Relaxed structures from a DFT study of atomic Al adsorbed on Al-terminated RuAl(100) precovered with 20.5 O per nm²

They can include metastable forms and reference structures, such as a clean host or a free molecule. Learned potentials proposed many of the starting structures, and made any amorphous part.

A slab (Al48O22Ru36), relaxed in rev-vdW-DF2 with the first 48 atoms held:
106
Lattice="10.7907 0 0 -4.1503 9.9606 0 0 0 25" pbc="T T F"
Al 0 0 6
Al 4.15 0.83 6
Al 8.3 1.66 6
Al 1.66 2.49 6
Al 5.81 3.32 6
Al -0.83 4.15 6
Al 3.32 4.98 6
Al 7.471 5.81 6
Al 0.83 6.64 6
Al 4.98 7.471 6
Al -1.66 8.3 6
Al 2.49 9.131 6
Ru 2.075 0.415 7.496
Ru 6.225 1.245 7.496
Ru -0.415 2.075 7.496
Ru 3.735 2.905 7.496
Ru 7.886 3.735 7.496
Ru 1.245 4.565 7.496
Ru 5.395 5.395 7.496
Ru -1.245 6.225 7.496
Ru 2.905 7.056 7.496
Ru 7.055 7.886 7.496
Ru 0.415 8.716 7.496
Ru 4.565 9.546 7.496
Al 0 0 8.993
Al 4.15 0.83 8.993
Al 8.3 1.66 8.993
Al 1.66 2.49 8.993
Al 5.81 3.32 8.993
Al -0.83 4.15 8.993
Al 3.32 4.98 8.993
Al 7.471 5.81 8.993
Al 0.83 6.64 8.993
Al 4.98 7.471 8.993
Al -1.66 8.3 8.993
Al 2.49 9.131 8.993
Ru 2.075 0.415 10.489
Ru 6.225 1.245 10.489
Ru -0.415 2.075 10.489
Ru 3.735 2.905 10.489
Ru 7.886 3.735 10.489
Ru 1.245 4.565 10.489
Ru 5.395 5.395 10.489
Ru -1.245 6.225 10.489
Ru 2.905 7.056 10.489
Ru 7.055 7.886 10.489
Ru 0.415 8.716 10.489
Ru 4.565 9.546 10.489
Al 10.777 0.019 11.947
Al 4.153 0.828 11.932
Al 8.332 1.627 11.909
Al 1.642 2.509 11.944
Al 5.795 3.35 11.9
Al 3.345 5.003 11.917
Al 7.49 5.789 11.939
Al 0.83 6.643 11.925
Al 5 7.455 11.913
Al -1.65 8.309 11.933
Al 2.43 9.133 11.92
Al -0.814 4.116 11.987
Ru 2.114 0.477 13.424
Ru 6.216 1.309 13.378
Ru 3.767 2.991 13.434
Ru 7.843 3.596 13.38
Ru 1.295 4.577 13.366
Ru -1.19 6.252 13.429
Ru 2.906 7.05 13.397
Ru 7.096 7.928 13.424
Ru 4.446 9.447 13.38
Ru -0.421 2.053 13.527
Ru 5.455 5.46 13.451
Ru 0.328 8.634 13.483
O 5.213 0.179 14.837
O 9.207 0.758 14.849
O 2.878 1.835 14.869
O 6.99 2.456 14.926
O 4.669 4.263 14.938
O 8.774 4.669 14.852
O 2.142 5.776 14.923
O 3.656 8.241 14.904
O -2.819 9.214 14.9
O 6.298 6.773 14.954
Al 0.351 6.131 15.507
Al 1.644 3.153 15.646
Al -0.026 0.202 15.721
Al 2.127 8.913 15.739
O 0.305 1.99 15.757
Al 7.703 5.855 15.768
Al -1.213 8.527 15.806
Al -1.054 3.443 15.947
O 0.691 7.849 15.895
Al 4.097 1.166 16.114
Al 5.957 3.501 16.092
Al 3.448 5.131 16.091
O -1.62 6.829 16.051
Al 5.026 7.669 16.099
Al 7.882 1.324 16.159
O 0.289 4.518 16.248
O 5.986 8.941 16.729
O 2.803 3.703 16.775
O 6.776 4.84 16.764
O -1.015 9.891 16.811
O 3.003 9.889 16.813
O 5.249 2.166 16.863
O 4.097 6.482 16.881
O 8.706 2.572 16.975

A slab (Al48O22Ru36), relaxed in rev-vdW-DF2 with the first 48 atoms held:
106
Lattice="10.7907 0 0 -4.1503 9.9606 0 0 0 25" pbc="T T F"
Al 0 0 6
Al 4.15 0.83 6
Al 8.3 1.66 6
Al 1.66 2.49 6
Al 5.81 3.32 6
Al -0.83 4.15 6
Al 3.32 4.98 6
Al 7.471 5.81 6
Al 0.83 6.64 6
Al 4.98 7.471 6
Al -1.66 8.3 6
Al 2.49 9.131 6
Ru 2.075 0.415 7.496
Ru 6.225 1.245 7.496
Ru -0.415 2.075 7.496
Ru 3.735 2.905 7.496
Ru 7.886 3.735 7.496
Ru 1.245 4.565 7.496
Ru 5.395 5.395 7.496
Ru -1.245 6.225 7.496
Ru 2.905 7.056 7.496
Ru 7.055 7.886 7.496
Ru 0.415 8.716 7.496
Ru 4.565 9.546 7.496
Al 0 0 8.993
Al 4.15 0.83 8.993
Al 8.3 1.66 8.993
Al 1.66 2.49 8.993
Al 5.81 3.32 8.993
Al -0.83 4.15 8.993
Al 3.32 4.98 8.993
Al 7.471 5.81 8.993
Al 0.83 6.64 8.993
Al 4.98 7.471 8.993
Al -1.66 8.3 8.993
Al 2.49 9.131 8.993
Ru 2.075 0.415 10.489
Ru 6.225 1.245 10.489
Ru -0.415 2.075 10.489
Ru 3.735 2.905 10.489
Ru 7.886 3.735 10.489
Ru 1.245 4.565 10.489
Ru 5.395 5.395 10.489
Ru -1.245 6.225 10.489
Ru 2.905 7.056 10.489
Ru 7.055 7.886 10.489
Ru 0.415 8.716 10.489
Ru 4.565 9.546 10.489
Al 0.025 0.014 11.928
Al 4.117 0.819 11.935
Al 8.308 1.652 11.887
Al 1.657 2.462 11.928
Al -0.82 4.146 11.887
Al 0.841 6.645 11.883
Al -1.663 8.336 11.935
Al 2.49 9.119 11.883
Al 5.743 3.342 11.998
Al 3.334 4.911 11.962
Al 7.424 5.864 11.997
Al 5.05 7.485 11.962
Ru 2.9 7.059 13.34
Ru 6.226 1.147 13.378
Ru -0.434 2.088 13.437
Ru 7.966 3.682 13.431
Ru 1.206 4.527 13.404
Ru -1.156 6.262 13.377
Ru 0.446 8.695 13.444
Ru 4.585 9.596 13.404
Ru 2.064 0.423 13.48
Ru 3.684 2.842 13.483
Ru 5.249 5.493 13.527
Ru 7.094 7.956 13.483
O 7.239 2.241 14.769
O -1.775 4.907 14.769
O 1.989 5.846 14.79
O 3.67 8.366 14.791
O 9.565 0.841 14.939
O 0.412 3.298 14.939
O 6.579 4.606 14.913
O -0.337 7.456 14.938
O 1.288 9.893 14.938
O 2.894 1.591 15.007
O -2.845 9.167 15.007
Al 5.659 3.1 15.221
Al 7.614 6.034 15.221
Al 3.319 4.774 15.459
Al 5.172 7.553 15.46
O 4.622 5.912 15.681
Al 4.21 0.817 16.082
Al 8.306 1.635 16.131
Al 1.675 2.489 16.08
Al -0.805 4.154 16.132
Al 0.9 6.594 16.097
Al -1.625 8.251 16.082
Al 2.56 9.083 16.097
Al -4.142 9.949 16.08
O 5.092 2.218 16.561
O -2.579 6.897 16.561
O 2.577 3.822 16.651
O 5.765 8.604 16.652
O 8.913 3.05 16.819
O 1.917 7.714 16.835
O 7.489 0.38 16.895
O 0.746 1.302 16.87
O 0.039 5.391 16.896
O -0.713 9.467 16.856

A slab (Al48O22Ru36), relaxed in rev-vdW-DF2 with the first 48 atoms held:
106
Lattice="10.7907 0 0 -4.1503 9.9606 0 0 0 25" pbc="T T F"
Al 0 0 6
Al 4.15 0.83 6
Al 8.3 1.66 6
Al 1.66 2.49 6
Al 5.81 3.32 6
Al -0.83 4.15 6
Al 3.32 4.98 6
Al 7.471 5.81 6
Al 0.83 6.64 6
Al 4.98 7.471 6
Al -1.66 8.3 6
Al 2.49 9.131 6
Ru 2.075 0.415 7.496
Ru 6.225 1.245 7.496
Ru -0.415 2.075 7.496
Ru 3.735 2.905 7.496
Ru 7.886 3.735 7.496
Ru 1.245 4.565 7.496
Ru 5.395 5.395 7.496
Ru -1.245 6.225 7.496
Ru 2.905 7.056 7.496
Ru 7.055 7.886 7.496
Ru 0.415 8.716 7.496
Ru 4.565 9.546 7.496
Al 0 0 8.993
Al 4.15 0.83 8.993
Al 8.3 1.66 8.993
Al 1.66 2.49 8.993
Al 5.81 3.32 8.993
Al -0.83 4.15 8.993
Al 3.32 4.98 8.993
Al 7.471 5.81 8.993
Al 0.83 6.64 8.993
Al 4.98 7.471 8.993
Al -1.66 8.3 8.993
Al 2.49 9.131 8.993
Ru 2.075 0.415 10.489
Ru 6.225 1.245 10.489
Ru -0.415 2.075 10.489
Ru 3.735 2.905 10.489
Ru 7.886 3.735 10.489
Ru 1.245 4.565 10.489
Ru 5.395 5.395 10.489
Ru -1.245 6.225 10.489
Ru 2.905 7.056 10.489
Ru 7.055 7.886 10.489
Ru 0.415 8.716 10.489
Ru 4.565 9.546 10.489
Al 0.824 6.674 11.839
Al 8.28 1.61 11.932
Al -0.891 4.115 11.902
Al 3.327 4.927 11.939
Al 5.012 7.48 11.908
Al -1.677 8.281 11.939
Al 2.504 9.144 11.928
Al -4.13 9.958 11.911
Al 4.183 0.863 11.964
Al 1.689 2.53 11.965
Al 5.769 3.28 11.968
Al 7.504 5.865 11.961
Ru 2.901 7.028 13.333
Ru 2.139 0.405 13.406
Ru 6.219 1.188 13.448
Ru -0.438 2.066 13.387
Ru 7.818 3.73 13.402
Ru 1.01 4.752 13.447
Ru 5.436 5.399 13.399
Ru -1.091 6.169 13.442
Ru 0.413 8.674 13.42
Ru 4.645 9.468 13.447
Ru 7.026 7.978 13.472
Ru 3.775 2.904 13.556
O 1.638 7.727 14.729
O 0.897 1.291 14.809
O 2.42 4.208 14.835
O 4.231 6.334 14.76
O 7.386 0.031 14.92
O 8.866 2.722 14.896
O -2.303 7.237 14.903
O -0.729 9.589 14.949
O 6.705 4.631 14.975
O 5.838 8.808 15.09
Al -0.629 3.823 15.503
Al 1.908 2.647 15.649
Al 4.751 0.803 15.702
O 3.669 2.224 15.746
Al 5.25 3.615 15.749
Al 7.911 1.492 15.87
Al 7.748 5.869 15.861
O 6.239 2.145 16.009
Al 5.199 7.358 16.029
Al 2.44 8.666 16.039
Al -0.109 0.299 16.108
Al -1.719 8.579 16.148
Al 3.069 5.632 16.208
O -1.478 5.096 16.449
O 0.515 3.082 16.568
O 3.589 7.535 16.739
O 9.209 0.88 16.804
O 4.385 4.666 16.791
O 6.58 6.696 16.785
O -2.846 9.66 16.838
O 1.294 9.654 16.816
O 1.476 5.773 16.883
Al -0.135 6.175 17.04
O -0.852 7.653 17.287

A slab (Al48O22Ru36), relaxed in rev-vdW-DF2 with the first 48 atoms held:
106
Lattice="10.7907 0 0 -4.1503 9.9606 0 0 0 25" pbc="T T F"
Al 0 0 6
Al 4.15 0.83 6
Al 8.3 1.66 6
Al 1.66 2.49 6
Al 5.81 3.32 6
Al -0.83 4.15 6
Al 3.32 4.98 6
Al 7.471 5.81 6
Al 0.83 6.64 6
Al 4.98 7.471 6
Al -1.66 8.3 6
Al 2.49 9.131 6
Ru 2.075 0.415 7.496
Ru 6.225 1.245 7.496
Ru -0.415 2.075 7.496
Ru 3.735 2.905 7.496
Ru 7.886 3.735 7.496
Ru 1.245 4.565 7.496
Ru 5.395 5.395 7.496
Ru -1.245 6.225 7.496
Ru 2.905 7.056 7.496
Ru 7.055 7.886 7.496
Ru 0.415 8.716 7.496
Ru 4.565 9.546 7.496
Al 0 0 8.993
Al 4.15 0.83 8.993
Al 8.3 1.66 8.993
Al 1.66 2.49 8.993
Al 5.81 3.32 8.993
Al -0.83 4.15 8.993
Al 3.32 4.98 8.993
Al 7.471 5.81 8.993
Al 0.83 6.64 8.993
Al 4.98 7.471 8.993
Al -1.66 8.3 8.993
Al 2.49 9.131 8.993
Ru 2.075 0.415 10.489
Ru 6.225 1.245 10.489
Ru -0.415 2.075 10.489
Ru 3.735 2.905 10.489
Ru 7.886 3.735 10.489
Ru 1.245 4.565 10.489
Ru 5.395 5.395 10.489
Ru -1.245 6.225 10.489
Ru 2.905 7.056 10.489
Ru 7.055 7.886 10.489
Ru 0.415 8.716 10.489
Ru 4.565 9.546 10.489
Al 0.825 6.674 11.839
Al 8.28 1.61 11.932
Al -0.891 4.115 11.903
Al 3.327 4.926 11.94
Al 5.012 7.48 11.909
Al -1.677 8.282 11.939
Al 2.504 9.144 11.928
Al -4.13 9.959 11.911
Al 4.184 0.863 11.964
Al 1.69 2.53 11.965
Al 5.769 3.279 11.969
Al 7.505 5.865 11.962
Ru 2.901 7.028 13.333
Ru 2.139 0.405 13.407
Ru 6.22 1.186 13.447
Ru -0.437 2.066 13.387
Ru 7.817 3.729 13.403
Ru 1.01 4.752 13.447
Ru 5.436 5.399 13.399
Ru -1.091 6.169 13.442
Ru 0.413 8.674 13.421
Ru 4.644 9.469 13.448
Ru 7.027 7.979 13.472
Ru 3.775 2.904 13.557
O 1.639 7.728 14.729
O 0.898 1.292 14.81
O 2.42 4.209 14.835
O 4.232 6.334 14.761
O 7.387 0.032 14.922
O 8.867 2.721 14.896
O -2.302 7.238 14.903
O -0.729 9.59 14.949
O 6.705 4.631 14.976
O 5.839 8.809 15.09
Al -0.628 3.823 15.502
Al 1.909 2.648 15.649
Al 4.754 0.805 15.702
O 3.67 2.224 15.746
Al 5.251 3.615 15.752
Al 7.912 1.493 15.873
Al 7.749 5.869 15.861
O 6.241 2.146 16.015
Al 5.2 7.359 16.029
Al 2.44 8.666 16.04
Al -0.109 0.299 16.109
Al -1.718 8.58 16.148
Al 3.07 5.632 16.209
O -1.476 5.096 16.448
O 0.515 3.082 16.568
O 3.59 7.535 16.739
O 9.21 0.88 16.805
O 4.386 4.666 16.793
O 6.581 6.696 16.785
O -2.845 9.661 16.838
O 1.294 9.654 16.816
O 1.478 5.774 16.884
Al -0.134 6.174 17.04
O -0.852 7.652 17.287

A slab (Al49O22Ru36), relaxed in rev-vdW-DF2 with the first 48 atoms held:
107
Lattice="10.7907 0 0 -4.1503 9.9606 0 0 0 25" pbc="T T F"
Al 0 0 6
Al 4.15 0.83 6
Al 8.3 1.66 6
Al 1.66 2.49 6
Al 5.81 3.32 6
Al -0.83 4.15 6
Al 3.32 4.98 6
Al 7.471 5.81 6
Al 0.83 6.64 6
Al 4.98 7.471 6
Al -1.66 8.3 6
Al 2.49 9.131 6
Ru 2.075 0.415 7.496
Ru 6.225 1.245 7.496
Ru -0.415 2.075 7.496
Ru 3.735 2.905 7.496
Ru 7.886 3.735 7.496
Ru 1.245 4.565 7.496
Ru 5.395 5.395 7.496
Ru -1.245 6.225 7.496
Ru 2.905 7.056 7.496
Ru 7.055 7.886 7.496
Ru 0.415 8.716 7.496
Ru 4.565 9.546 7.496
Al 0 0 8.993
Al 4.15 0.83 8.993
Al 8.3 1.66 8.993
Al 1.66 2.49 8.993
Al 5.81 3.32 8.993
Al -0.83 4.15 8.993
Al 3.32 4.98 8.993
Al 7.471 5.81 8.993
Al 0.83 6.64 8.993
Al 4.98 7.471 8.993
Al -1.66 8.3 8.993
Al 2.49 9.131 8.993
Ru 2.075 0.415 10.489
Ru 6.225 1.245 10.489
Ru -0.415 2.075 10.489
Ru 3.735 2.905 10.489
Ru 7.886 3.735 10.489
Ru 1.245 4.565 10.489
Ru 5.395 5.395 10.489
Ru -1.245 6.225 10.489
Ru 2.905 7.056 10.489
Ru 7.055 7.886 10.489
Ru 0.415 8.716 10.489
Ru 4.565 9.546 10.489
Al 8.285 1.617 11.945
Al 1.688 2.491 11.915
Al 5.774 3.321 11.891
Al -0.832 4.123 11.861
Al 7.413 5.844 11.903
Al 2.468 9.183 11.942
Al 4.164 0.836 11.967
Al 3.223 5.008 12.015
Al 0.854 6.611 12.003
Al 5.024 7.438 11.961
Al -1.58 8.267 11.975
Al -4.134 9.922 11.96
Ru 7.861 3.784 13.343
Ru -1.252 6.084 13.323
Ru -0.394 2.08 13.371
Ru 5.349 5.327 13.408
Ru 2.963 7.186 13.426
Ru 7.175 7.925 13.423
Ru 0.506 8.728 13.379
Ru 4.513 9.444 13.437
Ru 2.137 0.41 13.501
Ru 6.18 1.352 13.516
Ru 3.716 2.975 13.494
Ru 0.994 4.285 13.553
O 7.028 2.704 14.746
O 9.585 0.745 14.804
O 8.683 4.971 14.947
O 2.775 1.797 14.955
O 4.585 4.264 15.05
O 1.904 5.908 15.122
O 6.502 6.874 15.139
Al 0.28 6.723 15.191
O 3.629 8.232 15.163
O -2.235 9.127 15.231
Al -1.32 3.436 15.425
Al -3.857 9.767 15.417
O 5.47 1.02 15.521
Al 2.295 9.421 15.569
O 0.359 3.857 15.731
O 0.794 8.411 15.75
Al 3.125 4.936 15.923
Al 8.011 6.23 16.023
Al 5.033 7.499 16.02
Al 1.441 2.506 16.084
Al 6.902 2.032 16.42
Al -0.871 8.902 16.384
Al 4.08 1.856 16.482
O -1.208 7.07 16.453
O 0.377 1.205 16.632
Al 9.261 0.78 16.677
O 8.683 2.522 16.747
Al 5.609 4.614 16.711
O 5.787 8.981 16.668
O 7.485 0.347 16.809
O 2.838 3.377 16.825
O 4.36 5.983 16.815
O 5.519 2.896 17.199
O 7.113 5.287 17.158
O 3.471 0.411 17.27

A slab (Al49O22Ru36), relaxed in rev-vdW-DF2 with the first 48 atoms held:
107
Lattice="10.7907 0 0 -4.1503 9.9606 0 0 0 25" pbc="T T F"
Al 0 0 6
Al 4.15 0.83 6
Al 8.3 1.66 6
Al 1.66 2.49 6
Al 5.81 3.32 6
Al -0.83 4.15 6
Al 3.32 4.98 6
Al 7.471 5.81 6
Al 0.83 6.64 6
Al 4.98 7.471 6
Al -1.66 8.3 6
Al 2.49 9.131 6
Ru 2.075 0.415 7.496
Ru 6.225 1.245 7.496
Ru -0.415 2.075 7.496
Ru 3.735 2.905 7.496
Ru 7.886 3.735 7.496
Ru 1.245 4.565 7.496
Ru 5.395 5.395 7.496
Ru -1.245 6.225 7.496
Ru 2.905 7.056 7.496
Ru 7.055 7.886 7.496
Ru 0.415 8.716 7.496
Ru 4.565 9.546 7.496
Al 0 0 8.993
Al 4.15 0.83 8.993
Al 8.3 1.66 8.993
Al 1.66 2.49 8.993
Al 5.81 3.32 8.993
Al -0.83 4.15 8.993
Al 3.32 4.98 8.993
Al 7.471 5.81 8.993
Al 0.83 6.64 8.993
Al 4.98 7.471 8.993
Al -1.66 8.3 8.993
Al 2.49 9.131 8.993
Ru 2.075 0.415 10.489
Ru 6.225 1.245 10.489
Ru -0.415 2.075 10.489
Ru 3.735 2.905 10.489
Ru 7.886 3.735 10.489
Ru 1.245 4.565 10.489
Ru 5.395 5.395 10.489
Ru -1.245 6.225 10.489
Ru 2.905 7.056 10.489
Ru 7.055 7.886 10.489
Ru 0.415 8.716 10.489
Ru 4.565 9.546 10.489
Al 4.14 0.844 11.926
Al 8.31 1.62 11.938
Al 5.833 3.312 11.868
Al 3.309 5.048 11.924
Al 7.424 5.822 11.925
Al 0.851 6.662 11.942
Al -1.66 8.271 11.868
Al 2.488 9.135 11.94
Al 6.6 9.959 11.909
Al 1.684 2.504 11.989
Al -0.8 4.135 11.972
Al 4.998 7.447 11.957
Ru 3.877 3.051 13.348
Ru 1.964 0.183 13.439
Ru 6.204 1.219 13.446
Ru -0.381 2.057 13.421
Ru 7.812 3.677 13.381
Ru 5.368 5.313 13.438
Ru -1.307 6.262 13.396
Ru 0.349 8.703 13.44
Ru 1.278 4.61 13.467
Ru 2.948 7.142 13.474
Ru 7.131 7.968 13.471
Ru 4.581 9.527 13.458
O 3.094 1.594 14.63
O 8.469 5.025 14.787
O 9.596 0.858 14.949
O 6.299 6.486 14.928
O 7.043 2.428 14.957
Al -0.8 4.152 15.037
O 2.112 5.94 14.969
O -0.573 7.466 14.953
O 3.797 8.375 15.028
O 1.212 9.889 14.95
Al 1.876 2.783 15.119
O 4.551 4.124 15.097
Al 0.47 0.345 15.628
Al 3.932 0.638 15.898
Al 5.218 7.582 15.896
Al -2.212 8.023 15.871
Al 8.41 1.73 16.015
Al 0.731 6.676 15.951
Al 5.687 3.069 16.116
Al 3.388 5.164 16.064
Al 2.502 9.168 16.128
Al 7.378 5.524 16.172
O 6.621 8.699 16.182
O -1.714 9.667 16.18
O 0.946 1.865 16.452
O 9.507 3.066 16.532
O 0.009 5.126 16.479
O 2.267 3.873 16.647
O 7.602 0.46 16.848
O 4.752 1.814 16.824
O 4.313 6.415 16.811
O 1.467 7.964 16.822
O -2.434 6.704 16.924
O 6.655 4.198 16.95
Al 0.472 3.492 17.066

A slab (Al48O22Ru36), relaxed in rev-vdW-DF2 with the first 48 atoms held:
106
Lattice="10.7907 0 0 -4.1503 9.9606 0 0 0 25" pbc="T T F"
Al 0 0 6
Al 4.15 0.83 6
Al 8.3 1.66 6
Al 1.66 2.49 6
Al 5.81 3.32 6
Al -0.83 4.15 6
Al 3.32 4.98 6
Al 7.471 5.81 6
Al 0.83 6.64 6
Al 4.98 7.471 6
Al -1.66 8.3 6
Al 2.49 9.131 6
Ru 2.075 0.415 7.496
Ru 6.225 1.245 7.496
Ru -0.415 2.075 7.496
Ru 3.735 2.905 7.496
Ru 7.886 3.735 7.496
Ru 1.245 4.565 7.496
Ru 5.395 5.395 7.496
Ru -1.245 6.225 7.496
Ru 2.905 7.056 7.496
Ru 7.055 7.886 7.496
Ru 0.415 8.716 7.496
Ru 4.565 9.546 7.496
Al 0 0 8.993
Al 4.15 0.83 8.993
Al 8.3 1.66 8.993
Al 1.66 2.49 8.993
Al 5.81 3.32 8.993
Al -0.83 4.15 8.993
Al 3.32 4.98 8.993
Al 7.471 5.81 8.993
Al 0.83 6.64 8.993
Al 4.98 7.471 8.993
Al -1.66 8.3 8.993
Al 2.49 9.131 8.993
Ru 2.075 0.415 10.489
Ru 6.225 1.245 10.489
Ru -0.415 2.075 10.489
Ru 3.735 2.905 10.489
Ru 7.886 3.735 10.489
Ru 1.245 4.565 10.489
Ru 5.395 5.395 10.489
Ru -1.245 6.225 10.489
Ru 2.905 7.056 10.489
Ru 7.055 7.886 10.489
Ru 0.415 8.716 10.489
Ru 4.565 9.546 10.489
Al 4.132 0.851 11.938
Al 8.276 1.637 11.916
Al 5.825 3.288 11.901
Al -0.812 4.132 11.944
Al 3.287 5.012 11.91
Al 7.469 5.814 11.933
Al 0.842 6.622 11.948
Al 5.043 7.47 11.922
Al -1.674 8.295 11.938
Al 2.47 9.146 11.914
Al -4.149 9.958 11.925
Al 1.643 2.528 11.984
Ru 2.024 0.404 13.419
Ru -0.464 2.066 13.364
Ru 3.775 3.038 13.383
Ru 7.854 3.649 13.433
Ru 5.403 5.327 13.376
Ru -1.284 6.163 13.425
Ru 3.025 7.152 13.38
Ru 0.375 8.675 13.425
Ru 4.565 9.553 13.396
Ru 6.166 1.18 13.452
Ru 1.251 4.586 13.529
Ru 7.141 7.971 13.492
O 2.419 5.88 14.85
O 6.409 6.452 14.832
O 9.485 0.865 14.923
O 2.845 1.968 14.858
O 6.955 2.375 14.939
O 4.633 4.179 14.925
O 8.746 4.804 14.869
O -0.498 7.385 14.902
O 3.815 8.361 14.903
O 1.172 9.828 14.956
Al 0.493 0.512 15.502
Al -0.81 3.486 15.645
Al 0.863 6.437 15.72
Al 5.344 7.683 15.727
Al 3.916 0.782 15.775
O 0.528 4.649 15.761
Al -2.096 8.072 15.808
O 6.788 8.745 15.859
Al 1.885 3.198 15.954
Al 8.179 1.508 16.09
Al 5.666 3.135 16.091
Al 7.525 5.471 16.114
Al 2.446 8.933 16.099
O -1.697 9.769 16.073
Al 3.746 5.313 16.16
O 0.544 2.121 16.253
O 1.488 7.659 16.729
O 4.846 1.798 16.766
O 8.819 2.939 16.774
O -2.31 6.71 16.813
O 4.474 6.712 16.81
O 7.528 0.159 16.881
O 6.37 4.473 16.862
O 2.92 4.07 16.979
